Relaxed structures: amorphous Ge29Sb5Se66

A learned potential made each cell by melting and quenching, and DFT then relaxed it at 0 K.

A cell of the glass, with its volume free (Ge29Sb4Se65), relaxed in r2SCAN+rVV10:
98
Lattice="14.4925 0 0 0 14.4925 0 0 0 14.4925" pbc="T T T"
Se 5.968 14.205 0.09
Ge 10.796 8.573 0.291
Se 7.791 4.954 0.487
Ge 4.791 5.666 0.811
Se 2.289 6.211 0.933
Ge 2.28 8.55 1.038
Ge 5.612 1.784 1.19
Se 11.138 6.426 1.201
Se 2.559 12.473 1.504
Ge 13.449 1.104 1.672
Se 7.763 2.249 1.832
Se 11.036 10.33 1.886
Se 4.382 9.138 2.02
Se 0.211 9.231 2.086
Ge 9.013 6.097 2.179
Se 1.183 1.05 2.397
Se 11.989 2.838 2.423
Sb 2.477 3.306 2.44
Se 7.866 8.128 2.785
Se 12.75 13.536 2.798
Ge 3.895 11.247 2.985
Se 4.305 1.52 3.237
Se 5.416 5.065 3.316
Ge 9.772 9.302 3.62
Se 5.882 12.329 3.726
Se 9.145 4.583 4.02
Ge 6.388 2.887 4.298
Se 13.153 3.245 4.417
Se 11.38 14.334 4.527
Se 11.073 7.719 4.79
Se 1.831 4.157 4.908
Se 9.057 11.143 4.975
Se 2.788 11.149 5.111
Ge 3.992 5.096 5.256
Se 14.267 7.142 5.424
Ge 13.104 1.129 5.551
Ge 9.258 6.373 5.611
Se 3.775 7.455 5.617
Se 0.639 14.355 5.707
Ge 4.658 12.461 5.772
Se 7.178 7.462 5.913
Se 12.959 10.944 5.869
Se 4.159 0.237 6.4
Se 5.289 3.725 6.582
Ge 1.741 7.234 6.745
Ge 10.731 11.066 6.666
Ge 13.604 8.89 6.908
Sb 1.293 1.688 7.473
Se 5.934 11.918 7.723
Se 10.388 13.198 7.746
Se 13.101 1.883 7.814
Se 9.533 5.503 7.793
Se 7.421 1.269 7.934
Se 1.211 9.186 7.999
Se 10.136 9.214 7.988
Se 1.879 5.304 8.122
Ge 7.469 6.685 8.141
Ge 5.615 14.244 8.233
Se 12.208 8.495 8.786
Sb 13.789 13.407 8.787
Se 5.83 5.347 9.222
Se 1.335 0.21 9.627
Se 7.403 8.595 9.612
Se 10.223 2.499 10.005
Se 3.564 8.377 10.109
Ge 10.278 12.818 10.115
Ge 8.178 1.294 10.177
Ge 2.161 6.463 10.167
Se 4.854 0.237 10.383
Se 0.113 11.339 10.417
Ge 5.647 7.307 10.526
Sb 3.459 12.548 10.924
Se 13.289 3.454 10.99
Se 0.05 7.11 11.035
Se 12.204 14.119 10.957
Se 8.297 13.573 11.088
Se 10.803 10.806 11.242
Se 9.351 5.946 11.533
Se 2.613 4.64 11.633
Ge 12.84 11.909 11.834
Se 7.135 2.6 11.87
Ge 9.299 3.606 11.919
Ge 0.291 4.981 12.08
Se 4.934 11.344 12.756
Se 2.344 13.975 12.773
Se 5.647 7.113 12.883
Ge 12.693 2.968 13.233
Se 12.556 8.509 13.18
Ge 7.975 6.724 13.336
Se 1.849 9.528 13.379
Se 8.715 8.945 13.713
Se 13.47 0.794 13.815
Se 10.417 2.825 13.862
Se 13.342 12.025 14.155
Ge 3.99 13.001 14.171
Se 14.059 4.61 14.316
Ge 14.215 9.808 14.332
Se 4.35 3.324 14.365

A cell of the glass, with its volume free (Ge29Sb6Se67), relaxed in r2SCAN+rVV10:
102
Lattice="14.7065 0 0 0 14.7065 0 0 0 14.7065" pbc="T T T"
Se 6.547 3.739 0.076
Ge 3.145 14.134 0.173
Ge 8.714 0.79 0.417
Se 13.329 3.773 0.47
Se 6.012 7.482 0.744
Se 3.4 1.613 1.193
Ge 13.633 6.059 1.19
Ge 1.811 10.887 1.167
Se 6.766 14.681 1.432
Se 7.178 10.954 1.466
Ge 5.743 2.081 1.62
Se 11.976 7.619 1.638
Se 14.248 10.652 1.876
Se 10.233 1.575 2.076
Se 8.937 5.536 2.113
Se 2.891 9.008 2.094
Se 2.814 12.814 2.096
Se 14.246 0.157 2.505
Se 11.198 12.448 2.527
Ge 7.466 7.354 2.594
Se 3.605 4.73 2.89
Se 0.541 6.099 2.944
Se 8.565 9.451 3.032
Ge 13.538 12.638 2.959
Ge 10.712 6.503 3.332
Sb 1.657 3.099 3.621
Ge 10.338 14.423 3.58
Se 6.61 2.623 3.763
Se 11.856 4.555 4.196
Se 8.169 13.603 4.182
Sb 1.536 9.426 4.278
Ge 5.442 4.6 4.356
Se 6.287 6.801 4.583
Se 2.87 0.97 4.723
Ge 13.924 5.503 4.842
Se 10.039 8.063 4.883
Sb 14.048 0.32 5.122
Se 3.227 11.289 5.087
Se 14.12 12.442 5.215
Se 11.469 0.782 5.355
Se 2.743 7.507 5.568
Se 0.602 3.874 5.885
Se 8.785 3.792 6.246
Se 13.488 7.359 6.246
Ge 8.748 12.721 6.302
Se 4.691 4.244 6.574
Se 10.884 11.729 6.599
Se 5.193 14.048 6.725
Ge 3.15 0.46 7.028
Se 7.172 11.114 7.032
Ge 0.986 7.667 7.117
Ge 2.476 11.258 7.299
Sb 9.776 5.984 7.359
Ge 6.862 4.228 7.555
Se 1.415 13.545 7.659
Se 8.875 14.529 7.828
Se 0.621 9.917 7.965
Ge 10.829 13.328 8.346
Ge 5.715 12.402 8.386
Se 1.916 6.037 8.538
Se 7.439 6.288 8.508
Se 12.662 0.123 8.623
Se 2.726 2.106 8.717
Se 4.232 10.56 8.734
Se 11.365 4.603 9.021
Se 6.805 2.398 9.116
Ge 4.685 2.641 10.067
Ge 1.249 14.616 10.12
Se 10.154 8.216 10.179
Se 13.728 7.71 10.413
Se 6.727 13.329 10.361
Se 4.478 4.964 10.509
Ge 0.642 5.987 10.533
Ge 11.696 6.396 10.498
Se 10.753 12.368 10.523
Se 3.027 13.039 10.589
Se 14.556 12.403 10.726
Ge 12.585 13.815 10.777
Se 14.077 4.05 11.198
Sb 5.706 7.932 11.214
Ge 4.828 14.003 11.632
Ge 2.698 5.651 11.981
Se 4.652 1.587 12.163
Se 12.687 0.876 12.298
Se 7.358 6.21 12.253
Ge 9.387 7.396 12.324
Se 6.22 10.116 12.494
Se 11.053 5.745 12.683
Se 3.651 7.644 12.803
Ge 0.237 12.461 13.104
Ge 0.03 4.587 13.443
Se 1.744 10.688 13.504
Se 8.127 2.468 13.573
Se 2.324 3.98 13.625
Se 12.699 11.941 13.695
Se 1.087 14.626 13.689
Se 4.912 13.005 13.777
Se 9.545 13.737 13.808
Se 14.674 6.927 13.963
Se 9.513 9.008 14.03
Ge 7.205 9.342 14.514
Sb 11.972 14.294 14.525

A cell of the glass, with its volume free (Ge29Sb4Se65), relaxed in r2SCAN+rVV10:
98
Lattice="14.3981 0 0 0 14.3981 0 0 0 14.3981" pbc="T T T"
Se 6.198 2.792 0.136
Se 7.337 7.537 0.058
Se 10.18 2.833 0.204
Ge 8.171 4.134 0.231
Se 0.997 0.085 0.284
Se 11.573 13.707 0.33
Se 10.121 9.984 0.557
Se 5.571 10.667 0.824
Ge 11.984 11.443 0.817
Se 4.915 13.886 0.816
Ge 5.565 8.344 1.408
Se 3.6 7.036 1.521
Se 8.494 6.121 1.555
Ge 12.592 5.977 1.883
Ge 5.523 1.477 1.977
Se 14.281 4.292 1.993
Se 2.067 10.911 2.108
Sb 2.646 13.502 2.106
Se 13.241 8.025 2.806
Ge 9.802 10.359 2.889
Sb 11.531 14.204 2.917
Se 3.461 2.156 3.023
Ge 6.195 10.902 3.103
Se 11.974 11.553 3.285
Se 7.421 1.087 3.376
Se 10.988 5.151 3.375
Se 8.256 12.09 3.448
Se 14.115 0.078 3.496
Se 6.013 4.832 3.637
Se 6.185 8.6 3.687
Ge 2.824 10.731 4.342
Se 9.584 8.677 4.414
Ge 11.691 7.273 4.631
Se 4.765 12.13 4.557
Ge 7.085 2.989 4.743
Ge 4.214 3.694 4.694
Se 2.982 8.503 5.153
Se 12.807 2.869 5.334
Se 2.428 5.023 5.538
Se 9.224 3.334 5.62
Ge 14.143 0.932 5.722
Se 1.186 11.836 5.668
Se 10.29 14.288 5.774
Se 2.032 1.331 6.251
Se 5.456 2.564 6.394
Se 7.591 6.627 6.536
Se 13.816 8.091 6.479
Ge 9.481 12.051 6.786
Ge 1.632 8.793 7.143
Ge 1.866 3.474 7.259
Se 5.502 9.643 7.327
Se 7.218 13.061 7.3
Ge 8.867 4.833 7.408
Ge 12.412 3.613 7.546
Se 13.795 13.848 7.547
Se 11.107 5.622 7.66
Se 1.804 11.069 7.81
Ge 11.548 14.378 7.753
Se 12.513 9.349 7.979
Ge 7.018 8.078 8.323
Se 0.05 4.207 8.609
Ge 6.862 11.17 8.593
Se 3.629 13.873 8.61
Se 3.55 3.595 8.94
Se 2.334 7.325 8.909
Se 8.708 9.675 8.949
Ge 8.794 0.833 9.012
Se 11.404 2.005 9.02
Se 7.577 3.789 9.106
Se 10.335 12.972 9.196
Ge 3.34 1.456 9.936
Sb 4.039 8.967 10.089
Se 5.966 7.2 10.239
Sb 13.039 8.134 10.213
Ge 4.547 13.269 10.719
Se 6.273 11.64 10.864
Se 1.262 1.483 11.035
Se 10.922 4.647 10.992
Se 0.669 9.576 10.981
Ge 8.846 3.507 11.124
Se 5.131 1.07 11.443
Se 11.457 9.862 11.398
Se 8.964 1.179 11.463
Se 13.54 13.186 11.467
Ge 13.474 10.913 12.08
Se 2.953 12.246 12.176
Ge 1.252 13.898 12.391
Se 3.798 4.917 12.474
Se 7.561 4.941 12.467
Se 3.829 8.897 12.736
Se 13.569 3.137 12.814
Ge 11.552 4.265 13.266
Se 0.692 6.737 13.489
Ge 3.067 6.871 13.592
Se 2.837 3.566 14.127
Se 11.772 6.456 14.079
Ge 0.631 4.459 14.165
Se 13.964 10.502 14.368

A cell of the glass, with its volume free (Ge29Sb6Se67), relaxed in r2SCAN+rVV10:
102
Lattice="14.5795 0 0 0 14.5795 0 0 0 14.5795" pbc="T T T"
Ge 3.695 3.232 0.026
Ge 6.959 9.479 0.01
Se 2.58 8.637 0.275
Ge 12.783 12.329 0.369
Se 2.97 12.398 0.39
Se 2.07 1.606 0.571
Se 2.654 5.257 0.621
Sb 7.977 5.941 0.586
Ge 11.756 5.542 0.818
Se 8.845 8.36 0.92
Se 14.145 10.539 1.093
Se 10.595 12.096 1.078
Se 13.64 4.142 1.226
Se 8.085 14.21 1.176
Se 14.104 14.159 1.182
Ge 5.878 0.599 1.255
Se 12.365 7.82 1.274
Se 5.689 2.983 1.385
Ge 0.982 12.343 1.657
Ge 4.291 8.24 1.915
Se 5.62 10.193 1.881
Se 5.602 6.256 2.105
Se 9.87 4.989 2.157
Se 11.201 1.512 2.412
Se 4.488 14.173 2.888
Ge 9.166 0.488 3.103
Se 13.697 7.542 3.185
Sb 2.054 5.473 3.699
Se 2.842 8.039 3.802
Se 1.519 1.186 3.893
Se 1.681 11.885 3.897
Se 7.633 1.846 4.32
Ge 12.413 1.233 4.453
Se 10.275 8.592 4.538
Se 9.792 13.218 4.523
Se 4.097 4.182 4.595
Ge 6.021 0.115 4.651
Se 14.37 2.592 4.684
Ge 5.455 6.318 4.814
Se 13.087 13.557 4.827
Se 7.845 5.426 4.954
Ge 0.872 13.78 5.029
Ge 12.274 7.485 5.092
Se 6.937 12.564 5.196
Se 4.696 11.825 5.522
Se 6.849 9.161 5.685
Ge 8.577 7.484 5.804
Se 10.949 2.06 6.145
Se 12.288 5.355 6.218
Se 1.745 5.701 6.484
Se 4.833 0.942 6.555
Se 13.762 8.619 6.617
Ge 10.185 14.442 6.569
Ge 3.935 13.4 7.123
Ge 1.817 3.109 7.16
Ge 14.184 6.372 7.232
Se 1.546 13.481 7.292
Ge 5.787 8.602 7.742
Se 8.226 3.572 7.775
Se 3.539 9.442 7.884
Se 11.822 13.361 7.93
Se 5.505 6.278 8.037
Se 8.324 14.293 8
Se 9.292 7.396 8.069
Se 14.164 2.906 8.4
Ge 7.749 5.711 8.654
Se 2.977 3.872 9.27
Ge 9.898 13.047 9.305
Se 4.571 13.06 9.409
Se 12.152 10.295 9.508
Se 9.828 10.641 9.562
Se 14.182 6.267 9.685
Se 6.676 9.702 9.662
Ge 4.523 10.697 9.661
Ge 0.801 4.043 10.031
Ge 8.412 3.101 10.116
Sb 1.148 8.466 10.257
Se 10.903 3.042 10.362
Se 6.765 1.487 10.506
Se 7.931 5.278 10.977
Sb 12.115 0.482 11.173
Se 2.876 6.869 11.357
Se 9.763 14.159 11.395
Se 3.363 10.672 11.744
Ge 12.595 10.195 11.871
Se 0.396 3.315 12.241
Se 4.149 3.287 12.315
Se 14.446 8.798 12.447
Se 13.192 12.485 12.549
Ge 6.325 2.192 12.806
Ge 10.842 3.345 12.763
Ge 3.765 8.537 12.81
Se 11.65 5.609 13.01
Se 5.996 7.832 13.092
Se 10.886 9.248 13.113
Ge 9.965 11.615 13.23
Se 7.496 11.369 13.359
Sb 2.696 14.428 13.389
Se 12.146 1.482 13.554
Se 8.684 3.187 13.568
Se 5.341 14.386 13.588
Sb 0.279 5.376 13.845

A cell of the glass, with its volume free (Ge29Sb4Se65), relaxed in r2SCAN+rVV10:
98
Lattice="14.5756 0 0 0 14.5756 0 0 0 14.5756" pbc="T T T"
Ge 2.977 3.998 0.246
Ge 2.347 11.355 0.218
Se 6.747 3.649 0.424
Se 0.607 3.879 0.461
Ge 5.989 5.893 0.826
Se 11.675 3.489 1.089
Se 3.666 5.988 1.311
Se 3.399 1.964 1.404
Se 0.528 10.484 1.43
Se 3.394 12.81 1.701
Ge 8.987 5.218 1.839
Se 14.218 14.244 1.752
Se 6.544 0.138 1.868
Ge 5.645 2.334 2.099
Se 10.622 0.098 2.446
Se 7.193 6.816 2.583
Sb 12.787 5.082 2.808
Ge 10.626 2.407 2.931
Sb 1.07 12.494 3.058
Se 8.109 11.82 3.221
Ge 8.428 14.185 3.231
Se 10.686 6.615 3.34
Se 8.663 3.436 3.668
Se 11.951 9.456 4.112
Se 5.621 3.22 4.289
Se 1.664 4.063 4.274
Se 12.74 11.788 4.344
Se 13.682 0.127 4.722
Se 12.202 3.179 4.65
Se 4.58 10.758 4.748
Ge 6.628 11.906 5.097
Ge 3.456 2.777 5.176
Se 8.473 0.185 5.506
Se 2.961 0.46 5.563
Sb 10.588 5.293 5.7
Se 6.224 14.159 5.784
Se 0.433 3.449 6.183
Se 12.991 6.265 6.223
Ge 12.102 8.473 6.243
Ge 0.706 0.069 6.371
Se 5.37 7.25 6.509
Ge 5.321 9.628 6.712
Ge 13.293 11.854 6.652
Se 7.428 10.675 6.975
Se 9.847 8.021 7.094
Se 0.978 12.369 7.085
Se 4.051 3.9 7.225
Se 11.539 13.302 7.354
Se 7.329 2.313 7.638
Se 1.52 6.931 7.594
Ge 1.849 4.591 7.742
Se 13.297 9.751 7.782
Ge 3.726 7.443 8.219
Se 0.043 1.144 8.415
Se 3.806 9.779 8.549
Sb 7.572 4.617 8.825
Se 10.266 4.608 8.889
Ge 12.758 14.376 9.047
Ge 10.176 6.955 9.253
Se 4.195 1.349 9.623
Ge 6.559 1.558 9.74
Se 1.251 3.808 9.881
Se 11.271 1.37 9.994
Se 4.522 6.189 10.09
Se 8.07 7.651 10.176
Se 7.693 14.062 10.176
Se 10.001 11.216 10.526
Se 13.517 12.662 10.481
Se 11.945 7.769 10.59
Se 3.935 12.314 10.873
Se 7.128 3.443 11.081
Ge 2.683 5.152 11.194
Se 6.462 10.109 11.403
Ge 4.051 14.513 11.514
Ge 11.529 12.499 11.788
Se 12.974 4.244 11.936
Ge 11.131 0.334 12.131
Ge 8.514 10.705 12.31
Ge 11.683 6.179 12.355
Se 1.514 6.807 12.417
Ge 7.722 14.361 12.515
Se 3.723 3.533 12.615
Ge 8.281 7.28 12.564
Se 2.048 0.471 12.755
Se 9.553 5.306 12.841
Se 1.299 12.789 12.889
Ge 5.152 11.556 12.955
Se 5.615 0.569 13.229
Se 9.327 1.396 13.234
Se 13.057 0.961 13.347
Se 6.033 6.963 13.26
Ge 14.446 5.416 13.39
Se 3.517 9.752 13.624
Se 9.46 8.985 13.699
Se 12.379 11.582 13.817
Se 8.479 12.517 13.828
Ge 13.839 13.444 14.157
Se 12.894 7.033 14.254

A cell of the glass, with its volume free (Ge29Sb6Se67), relaxed in r2SCAN+rVV10:
102
Lattice="14.759 0 0 0 14.759 0 0 0 14.759" pbc="T T T"
Se 4.144 9.884 0.227
Se 14.257 5.255 0.428
Se 10.097 11.98 0.41
Se 0.368 1.844 0.478
Ge 2.216 0.463 0.778
Ge 11.709 10.308 0.984
Sb 1.728 4.024 1.057
Se 10.926 8.073 1.153
Ge 3.381 11.805 1.345
Se 7.005 7.625 1.709
Se 5.371 13.006 1.666
Se 9.54 5.07 1.828
Ge 5.395 5.897 1.986
Se 13.51 13.71 1.966
Se 3.337 6.882 2.745
Se 1.707 11.129 2.892
Se 8.416 1.288 2.992
Se 2.483 0.026 3.072
Se 5.826 3.918 3.207
Se 12.558 10.509 3.194
Ge 8.259 3.65 3.25
Ge 0.676 13.268 3.288
Ge 11.056 8.653 3.478
Se 1.472 3.471 3.597
Ge 7.128 8.609 3.851
Se 0.238 7.018 4.026
Se 9.113 9.858 4.107
Ge 12.583 14.333 4.11
Se 5.732 10.498 4.16
Ge 2.128 5.57 4.397
Se 10.508 13.283 4.488
Se 11.978 1.809 4.584
Ge 9.82 0.785 4.879
Se 11.497 7.016 5.131
Se 8.986 4.37 5.333
Se 14.458 13.559 5.416
Se 6.329 7.215 5.63
Se 3.451 12.821 5.629
Se 3.957 1.599 5.693
Se 2.578 9.166 5.678
Ge 7.137 2.683 5.927
Ge 13.671 7.668 5.903
Ge 4.948 9.119 5.941
Se 13.857 10.044 6.228
Se 2.992 5.515 6.617
Se 8.703 0.983 6.913
Ge 3.02 11.007 7.111
Ge 4.042 3.399 7.227
Sb 3.041 14.642 7.418
Se 6.223 3.776 7.952
Se 13.901 6.79 8.123
Se 10.058 9.248 8.066
Se 5.032 10.165 8.077
Se 11.212 5.51 8.17
Ge 14.686 9.923 8.458
Se 11.225 12.697 8.459
Se 1.167 7.948 8.715
Se 1.388 11.795 8.656
Se 5.261 13.913 8.652
Se 2.783 2.627 9.099
Se 14.119 3.655 9.093
Ge 9.938 7.162 9.219
Se 7.621 6.539 9.314
Se 11.408 1.459 9.353
Ge 11.134 10.636 9.625
Sb 2.137 4.894 10.247
Ge 10.723 14.149 10.255
Ge 12.157 4.629 10.433
Se 13.264 9.936 10.376
Sb 13.801 1.542 10.468
Se 8.362 14.046 10.554
Se 4.799 5.282 10.798
Ge 4.681 14.586 10.807
Se 9.177 3.112 11.081
Se 2.291 14.556 11.11
Se 5.652 1.873 11.465
Se 13.778 6.338 11.551
Ge 8.016 6.648 11.61
Se 10.305 7.214 11.625
Se 9.778 10.772 11.574
Se 1.978 10.497 11.762
Ge 7.923 1.207 11.861
Se 12.007 13.899 12.25
Se 1.781 3.539 12.407
Ge 2.719 12.62 12.381
Se 5.127 12.747 12.435
Se 12.95 2.707 12.678
Se 7.939 4.377 12.734
Ge 4.74 6.46 12.831
Se 6.534 8.077 12.797
Ge 14.428 4.563 12.913
Se 2.423 7.033 13.129
Ge 11.232 11.83 13.094
Se 13.117 10.572 13.848
Sb 1.791 9.3 14.122
Se 8.246 0.927 14.267
Sb 10.3 4.385 14.262
Se 4.032 1.353 14.436
Se 10.452 1.831 14.357
Ge 5.755 14.378 14.436
Se 5.239 4.893 14.574
Se 1.717 12.946 14.577
